Relaxed structures: I4/mmm Ba2ZnN2(001) on P4mm BaTiO3(100)

5 cells of Ba2ZnN2(001) on 5 of BaTiO3(100), with [210] along [02-1]; the film is strained by −2.6% and −4.1% in the plane and +3.1% along its normal. The learned potential PET-MAD placed the film on the substrate, for up to three pairs of terminations. DFT then relaxed up to 6 Å on each side of the interface, with the rest of the substrate held and the rest of the film rigid, and the same atoms of each slab alone.

The interface (65 Ba, 40 N, 75 O, 25 Ti and 20 Zn atoms), relaxed in r2SCAN+rVV10:
225
Lattice="-7.9523 4.0379 0 -3.9762 -8.0758 0 0 0 60.48" pbc="T T F"
Ba -3.967 -8.055 7.619
O -5.971 -6.108 7.574
Ba -7.943 -4.018 7.619
Ba -3.967 -4.018 7.619
O -9.947 -2.07 7.574
O -5.971 -2.07 7.574
O -1.995 -2.07 7.574
Ba -7.943 0.02 7.619
Ba -3.966 0.02 7.619
O -5.971 1.968 7.574
O -3.985 -6.096 9.484
Ti -5.949 -6.001 9.466
O -9.943 -4.107 9.476
O -5.966 -4.107 9.476
O -7.961 -2.058 9.484
O -3.985 -2.058 9.484
Ti -9.925 -1.964 9.466
Ti -5.949 -1.964 9.466
Ti -1.972 -1.964 9.466
O -9.943 -0.069 9.476
O -5.966 -0.069 9.476
O -1.99 -0.069 9.476
O -7.961 1.98 9.484
O -3.985 1.98 9.484
Ti -5.949 2.074 9.466
Ba -3.973 -8.062 11.524
O -5.966 -6.103 11.514
Ba -7.949 -4.024 11.524
Ba -3.973 -4.024 11.524
O -9.943 -2.065 11.514
O -5.966 -2.065 11.514
O -1.99 -2.065 11.514
Ba -7.949 0.014 11.524
Ba -3.973 0.014 11.524
O -5.966 1.973 11.514
O -3.976 -6.101 13.484
Ti -5.964 -5.989 13.484
O -9.94 -4.123 13.484
O -5.964 -4.123 13.484
O -7.952 -2.064 13.484
O -3.976 -2.063 13.484
Ti -9.94 -1.951 13.484
Ti -5.964 -1.951 13.484
Ti -1.988 -1.951 13.484
O -9.94 -0.085 13.484
O -5.964 -0.085 13.484
O -1.988 -0.085 13.484
O -7.952 1.974 13.484
O -3.976 1.974 13.484
Ti -5.964 2.087 13.484
Ba -3.976 -8.063 15.472
O -5.964 -6.101 15.472
Ba -7.952 -4.025 15.472
Ba -3.976 -4.025 15.472
O -9.94 -2.064 15.472
O -5.964 -2.063 15.472
O -1.988 -2.063 15.472
Ba -7.952 0.013 15.472
Ba -3.976 0.013 15.472
O -5.964 1.974 15.472
O -3.976 -6.101 17.46
Ti -5.964 -5.989 17.46
O -9.94 -4.123 17.46
O -5.964 -4.123 17.46
O -7.952 -2.064 17.46
O -3.976 -2.063 17.46
Ti -9.94 -1.951 17.46
Ti -5.964 -1.951 17.46
Ti -1.988 -1.951 17.46
O -9.94 -0.085 17.46
O -5.964 -0.085 17.46
O -1.988 -0.085 17.46
O -7.952 1.974 17.46
O -3.976 1.974 17.46
Ti -5.964 2.087 17.46
Ba -3.976 -8.063 19.448
O -5.964 -6.101 19.448
Ba -7.952 -4.025 19.448
Ba -3.976 -4.025 19.448
O -9.94 -2.064 19.448
O -5.964 -2.063 19.448
O -1.988 -2.063 19.448
Ba -7.952 0.013 19.448
Ba -3.976 0.013 19.448
O -5.964 1.974 19.448
O -4.031 -6.112 21.426
Ti -5.936 -6.013 21.364
O -9.95 -4.167 21.423
O -7.933 -2.092 21.417
Ti -1.945 -2.016 21.369
Ti -5.978 -1.907 21.398
O -5.949 -0.069 21.408
O -9.948 -0.039 21.427
Ti -5.992 2.061 21.365
O -5.975 -4.144 21.521
O -4.004 -2.089 21.513
Ti -9.855 -1.922 21.456
O -2.007 -0.136 21.484
O -7.967 1.994 21.482
O -3.996 1.959 21.487
Ba -3.869 -4.157 23.323
Ba -7.988 -3.975 23.337
O -9.989 -2.129 23.278
Ba -4.066 0.003 23.318
O -5.925 -6.229 23.432
Ba -7.907 3.984 23.405
O -6.016 -1.898 23.551
O -5.914 2.1 23.615
O -2.07 -2.103 23.727
Ba -8.341 -0.453 24.735
O -5.856 -4.154 25.024
Ti -6.104 -6.032 25.233
Ti -5.717 -2.393 25.328
Ti -5.693 2.024 25.442
Ti -2.298 -1.688 25.508
O -2.264 0.133 25.54
O -7.882 -5.678 25.689
O -5.916 0.33 25.818
O -3.984 -2.238 26.014
O -6.794 3.389 26.08
O -4.626 -6.046 26.289
O -7.047 -2.083 26.358
O -9.094 1.376 26.376
O -9.798 -1.781 26.472
Ti -11.059 -2.932 26.868
Ba -2.897 -3.928 28.308
Ba -8.171 -3.21 28.406
Ba -5.325 -0.801 28.416
Ba -7.738 2.108 28.534
Ba -6.263 -6.568 28.564
N -11.222 -3.053 28.675
N -5.57 -3.849 29.106
N -2.478 -1.209 29.092
N -4.945 1.873 29.064
N -8.056 -0.583 29.186
Zn -11.223 -2.937 30.524
Zn -5.647 -3.747 30.882
Zn -2.523 -1.271 30.875
Zn -4.941 1.948 30.851
Zn -8.097 -0.514 30.952
N -11.278 -2.904 32.318
N -5.72 -3.71 32.718
N -2.529 -1.3 32.709
N -4.906 1.962 32.687
Ba -6.106 -6.536 32.813
Ba -2.925 -4.119 32.793
Ba -8.483 -3.316 32.803
Ba -5.31 -0.887 32.802
N -8.108 -0.46 32.778
Ba -7.698 2.344 32.825
Ba -5.708 -3.713 35.337
Ba -11.275 -2.905 35.337
Ba -2.527 -1.29 35.337
Ba -8.094 -0.482 35.337
Ba -4.913 1.94 35.337
N -6.107 -6.543 35.597
N -2.926 -4.12 35.597
N -8.492 -3.312 35.597
N -5.311 -0.889 35.597
N -7.697 2.341 35.597
Zn -6.106 -6.539 37.42
Zn -2.925 -4.117 37.42
Zn -8.492 -3.309 37.42
Zn -5.311 -0.886 37.42
Zn -7.697 2.344 37.42
N -6.104 -6.541 39.243
N -2.923 -4.118 39.243
N -8.49 -3.31 39.243
N -5.309 -0.888 39.243
N -7.695 2.343 39.243
Ba -5.707 -3.711 39.5
Ba -11.274 -2.904 39.5
Ba -2.526 -1.289 39.5
Ba -8.093 -0.481 39.5
Ba -4.912 1.942 39.5
Ba -6.106 -6.539 41.992
Ba -2.925 -4.117 41.992
Ba -8.491 -3.309 41.992
Ba -5.31 -0.886 41.992
Ba -7.696 2.344 41.992
N -5.709 -3.716 42.252
N -11.276 -2.908 42.252
N -2.528 -1.293 42.252
N -8.095 -0.486 42.252
N -4.914 1.937 42.252
Zn -5.708 -3.713 44.074
Zn -11.275 -2.905 44.074
Zn -2.528 -1.29 44.074
Zn -8.094 -0.483 44.074
Zn -4.913 1.94 44.074
N -5.707 -3.714 45.897
N -11.273 -2.907 45.897
N -2.526 -1.291 45.897
N -8.092 -0.484 45.897
N -4.912 1.939 45.897
Ba -6.104 -6.538 46.154
Ba -2.924 -4.115 46.154
Ba -8.49 -3.308 46.154
Ba -5.309 -0.885 46.154
Ba -7.695 2.345 46.154
Ba -5.71 -3.713 48.631
Ba -11.276 -2.906 48.631
Ba -2.529 -1.291 48.631
Ba -8.095 -0.483 48.631
Ba -4.915 1.94 48.631
N -6.112 -6.538 48.832
N -2.931 -4.116 48.832
N -8.498 -3.308 48.832
N -5.317 -0.885 48.832
N -7.702 2.345 48.832
Zn -6.102 -6.542 50.646
Zn -2.921 -4.12 50.646
Zn -8.487 -3.312 50.646
Zn -5.306 -0.889 50.646
Zn -7.692 2.341 50.646
N -6.089 -6.549 52.449
N -2.909 -4.127 52.449
N -8.475 -3.319 52.449
N -5.294 -0.896 52.449
N -7.68 2.334 52.449
Ba -5.691 -3.714 52.921
Ba -11.258 -2.907 52.921
Ba -2.51 -1.291 52.921
Ba -8.077 -0.484 52.921
Ba -4.896 1.939 52.921

The strained slab of I4/mmm Ba2ZnN2(001) alone (40 Ba, 40 N and 20 Zn atoms), relaxed in r2SCAN+rVV10:
100
Lattice="-7.9523 4.0379 0 -3.9762 -8.0758 0 0 0 38.4" pbc="T T F"
Ba -6.112 -6.617 7.071
Ba -2.93 -4.195 7.07
Ba -8.497 -3.387 7.07
Ba -5.316 -0.964 7.07
Ba -7.702 2.266 7.071
N -5.719 -3.909 7.46
N -11.286 -3.101 7.46
N -2.538 -1.486 7.46
N -8.105 -0.679 7.46
N -4.924 1.745 7.46
Zn -5.718 -3.763 9.266
Zn -11.285 -2.955 9.267
Zn -2.538 -1.34 9.267
Zn -8.104 -0.533 9.266
Zn -4.923 1.89 9.266
N -5.719 -3.681 11.086
N -11.286 -2.874 11.087
N -2.538 -1.259 11.087
N -8.105 -0.451 11.086
N -4.924 1.972 11.087
Ba -6.118 -6.535 11.313
Ba -2.937 -4.112 11.313
Ba -8.504 -3.304 11.313
Ba -5.323 -0.881 11.313
Ba -7.709 2.349 11.313
Ba -5.722 -3.693 13.79
Ba -11.289 -2.886 13.79
Ba -2.541 -1.271 13.79
Ba -8.108 -0.463 13.79
Ba -4.927 1.96 13.79
N -6.121 -6.523 14.049
N -2.94 -4.1 14.049
N -8.507 -3.292 14.049
N -5.326 -0.87 14.049
N -7.711 2.361 14.049
Zn -6.12 -6.52 15.872
Zn -2.939 -4.097 15.872
Zn -8.506 -3.29 15.872
Zn -5.325 -0.867 15.872
Zn -7.711 2.364 15.872
N -6.118 -6.521 17.695
N -2.938 -4.098 17.695
N -8.504 -3.291 17.695
N -5.323 -0.868 17.695
N -7.709 2.362 17.695
Ba -5.721 -3.692 17.952
Ba -11.288 -2.884 17.952
Ba -2.54 -1.269 17.952
Ba -8.107 -0.462 17.952
Ba -4.926 1.961 17.952
Ba -6.12 -6.52 20.444
Ba -2.939 -4.097 20.444
Ba -8.505 -3.289 20.444
Ba -5.324 -0.867 20.444
Ba -7.71 2.364 20.444
N -5.723 -3.696 20.704
N -11.29 -2.889 20.704
N -2.542 -1.274 20.704
N -8.109 -0.466 20.704
N -4.928 1.957 20.704
Zn -5.723 -3.693 22.527
Zn -11.289 -2.886 22.527
Zn -2.542 -1.271 22.527
Zn -8.108 -0.463 22.527
Zn -4.927 1.96 22.527
N -5.721 -3.695 24.35
N -11.287 -2.887 24.35
N -2.54 -1.272 24.35
N -8.107 -0.464 24.35
N -4.926 1.959 24.35
Ba -6.119 -6.518 24.607
Ba -2.938 -4.096 24.607
Ba -8.504 -3.288 24.607
Ba -5.323 -0.865 24.607
Ba -7.709 2.365 24.607
Ba -5.724 -3.694 27.083
Ba -11.29 -2.886 27.083
Ba -2.543 -1.271 27.083
Ba -8.11 -0.463 27.083
Ba -4.929 1.959 27.083
N -6.126 -6.519 27.284
N -2.945 -4.096 27.284
N -8.512 -3.289 27.284
N -5.331 -0.866 27.284
N -7.716 2.365 27.284
Zn -6.116 -6.523 29.098
Zn -2.935 -4.1 29.098
Zn -8.501 -3.292 29.098
Zn -5.32 -0.87 29.098
Zn -7.706 2.361 29.098
N -6.104 -6.53 30.901
N -2.923 -4.107 30.901
N -8.489 -3.299 30.901
N -5.308 -0.877 30.901
N -7.694 2.354 30.901
Ba -5.705 -3.695 31.373
Ba -11.272 -2.887 31.373
Ba -2.524 -1.272 31.373
Ba -8.091 -0.464 31.373
Ba -4.91 1.959 31.373

The interface (65 Ba, 40 N, 75 O, 25 Ti and 20 Zn atoms), relaxed in r2SCAN+rVV10:
225
Lattice="-7.9523 4.0379 0 -3.9762 -8.0758 0 0 0 60.48" pbc="T T F"
O -3.88 -6.147 7.705
O -9.894 -4.188 7.727
O -5.917 -4.189 7.727
O -7.856 -2.109 7.705
O -3.88 -2.109 7.705
O -9.893 -0.151 7.727
O -5.917 -0.151 7.727
O -1.941 -0.151 7.727
O -7.856 1.929 7.705
O -3.88 1.929 7.705
Ti -6.04 -5.98 7.837
Ti -10.016 -1.942 7.837
Ti -6.04 -1.942 7.837
Ti -2.064 -1.942 7.837
Ti -6.04 2.096 7.837
Ba -7.971 -4.029 9.638
Ba -3.995 -4.029 9.638
Ba -7.971 0.009 9.638
Ba -3.995 0.009 9.638
Ba -0.019 0.009 9.638
O -5.942 -6.109 9.717
O -9.918 -2.072 9.717
O -5.942 -2.072 9.717
O -1.966 -2.072 9.717
O -5.942 1.966 9.717
O -3.928 -6.114 11.705
Ti -6.033 -5.975 11.723
O -9.921 -4.141 11.708
O -5.945 -4.141 11.708
O -7.904 -2.076 11.705
O -3.928 -2.076 11.705
Ti -10.009 -1.937 11.723
Ti -6.033 -1.937 11.723
Ti -2.057 -1.937 11.723
O -9.921 -0.103 11.708
O -5.945 -0.103 11.708
O -1.969 -0.103 11.708
O -7.904 1.962 11.705
O -3.928 1.962 11.705
Ti -6.033 2.101 11.723
Ba -3.976 -8.063 13.691
O -5.964 -6.101 13.691
Ba -7.952 -4.025 13.691
Ba -3.976 -4.025 13.691
O -9.94 -2.064 13.691
O -5.964 -2.063 13.691
O -1.988 -2.063 13.691
Ba -7.952 0.013 13.691
Ba -3.976 0.013 13.691
O -5.964 1.974 13.691
O -3.976 -6.101 15.679
Ti -5.964 -5.989 15.679
O -9.94 -4.123 15.679
O -5.964 -4.123 15.679
O -7.952 -2.064 15.679
O -3.976 -2.063 15.679
Ti -9.94 -1.951 15.679
Ti -5.964 -1.951 15.679
Ti -1.988 -1.951 15.679
O -9.94 -0.085 15.679
O -5.964 -0.085 15.679
O -1.988 -0.085 15.679
O -7.952 1.974 15.679
O -3.976 1.974 15.679
Ti -5.964 2.087 15.679
Ba -3.976 -8.063 17.667
O -5.964 -6.101 17.667
Ba -7.952 -4.025 17.667
Ba -3.976 -4.025 17.667
O -9.94 -2.064 17.667
O -5.964 -2.063 17.667
O -1.988 -2.063 17.667
Ba -7.952 0.013 17.667
Ba -3.976 0.013 17.667
O -5.964 1.974 17.667
O -3.976 -6.101 19.655
Ti -5.964 -5.989 19.655
O -9.94 -4.123 19.655
O -5.964 -4.123 19.655
O -7.952 -2.064 19.655
O -3.976 -2.063 19.655
Ti -9.94 -1.951 19.655
Ti -5.964 -1.951 19.655
Ti -1.988 -1.951 19.655
O -9.94 -0.085 19.655
O -5.964 -0.085 19.655
O -1.988 -0.085 19.655
O -7.952 1.974 19.655
O -3.976 1.974 19.655
Ti -5.964 2.087 19.655
Ba -3.985 -8.068 21.615
O -5.962 -6.1 21.607
Ba -7.943 -4.037 21.62
Ba -3.986 -4.026 21.618
O -5.965 -2.062 21.645
O -1.986 -2.062 21.632
Ba -7.951 0.022 21.624
Ba -3.975 0.018 21.614
O -5.971 1.972 21.627
O -9.935 -2.059 21.655
O -3.966 -2.055 23.647
Ti -9.971 -1.977 23.634
O -1.987 -0.05 23.627
O -3.986 1.985 23.619
O -3.966 -6.093 23.657
Ti -6.002 -6.015 23.701
O -9.935 -4.094 23.664
O -5.964 -4.102 23.656
O -7.947 -2.049 23.685
Ti -5.942 -1.97 23.668
Ti -1.995 -1.912 23.677
O -9.94 -0.074 23.674
O -5.967 -0.078 23.668
O -7.953 1.988 23.66
Ti -5.948 2.069 23.679
O -6.024 -6.125 25.544
Ba -11.852 -4.066 25.545
Ba -3.936 -4.072 25.491
Ba -7.943 -3.897 25.531
Ba -8.022 -0.001 25.482
O -9.975 -2.057 25.613
O -5.901 -2.1 25.601
O -1.98 -1.972 25.59
Ba -4.055 0.019 25.599
O -5.94 1.956 25.558
Ba -5.197 -2.815 28.435
Ba -10.481 -2.07 28.434
Ba -1.815 -0.85 28.375
Ba -7.994 -5.485 28.602
N -7.786 -2.566 28.824
N -4.467 -0.106 28.82
N -7.07 3.164 28.826
N -5.349 -5.465 28.928
N -2.033 -3.384 28.881
Ba -7.242 0.412 28.857
Zn -7.791 -2.563 30.646
Zn -4.472 -0.14 30.646
Zn -6.967 3.207 30.642
Zn -5.302 -5.71 30.712
Zn -2.183 -3.396 30.69
N -5.345 -5.803 32.54
N -2.181 -3.365 32.507
N -7.735 -2.534 32.462
N -4.56 -0.12 32.452
N -6.926 3.096 32.459
Ba -8.131 -5.366 32.746
Ba -4.956 -2.953 32.716
Ba -10.52 -2.137 32.747
Ba -1.755 -0.515 32.71
Ba -7.338 0.286 32.792
Ba -5.347 -5.771 35.213
Ba -2.166 -3.348 35.213
Ba -7.733 -2.541 35.213
Ba -4.552 -0.118 35.213
Ba -6.938 3.112 35.213
N -8.132 -5.37 35.473
N -4.951 -2.948 35.473
N -10.517 -2.14 35.473
N -1.77 -0.525 35.473
N -7.337 0.283 35.473
Zn -8.131 -5.367 37.296
Zn -4.95 -2.945 37.296
Zn -10.517 -2.137 37.296
Zn -1.769 -0.522 37.296
Zn -7.336 0.286 37.296
N -8.129 -5.369 39.119
N -4.948 -2.946 39.119
N -10.515 -2.138 39.119
N -1.767 -0.523 39.119
N -7.334 0.284 39.119
Ba -5.346 -5.77 39.376
Ba -2.165 -3.347 39.376
Ba -7.732 -2.539 39.376
Ba -4.551 -0.117 39.376
Ba -6.937 3.114 39.376
Ba -8.131 -5.367 41.868
Ba -4.95 -2.945 41.868
Ba -10.516 -2.137 41.868
Ba -1.769 -0.522 41.868
Ba -7.335 0.286 41.868
N -5.348 -5.774 42.127
N -2.167 -3.351 42.127
N -7.734 -2.544 42.127
N -4.553 -0.121 42.127
N -6.939 3.109 42.127
Zn -5.348 -5.771 43.95
Zn -2.167 -3.348 43.95
Zn -7.734 -2.541 43.95
Zn -4.553 -0.118 43.95
Zn -6.938 3.112 43.95
N -5.346 -5.772 45.773
N -2.165 -3.35 45.773
N -7.732 -2.542 45.773
N -4.551 -0.119 45.773
N -6.936 3.111 45.773
Ba -8.13 -5.366 46.03
Ba -4.949 -2.943 46.03
Ba -10.515 -2.135 46.03
Ba -1.768 -0.52 46.03
Ba -7.334 0.287 46.03
Ba -5.349 -5.772 48.507
Ba -2.168 -3.349 48.507
Ba -7.735 -2.541 48.507
Ba -4.554 -0.119 48.507
Ba -6.94 3.112 48.507
N -8.137 -5.366 48.708
N -4.956 -2.944 48.708
N -10.523 -2.136 48.708
N -1.775 -0.521 48.708
N -7.342 0.287 48.708
Zn -8.126 -5.37 50.522
Zn -4.946 -2.947 50.522
Zn -10.512 -2.14 50.522
Zn -1.765 -0.525 50.522
Zn -7.331 0.283 50.522
N -8.114 -5.377 52.325
N -4.933 -2.955 52.325
N -10.5 -2.147 52.325
N -1.753 -0.532 52.325
N -7.319 0.276 52.325
Ba -5.33 -5.772 52.797
Ba -2.149 -3.35 52.797
Ba -7.716 -2.542 52.797
Ba -4.535 -0.119 52.797
Ba -6.921 3.111 52.797
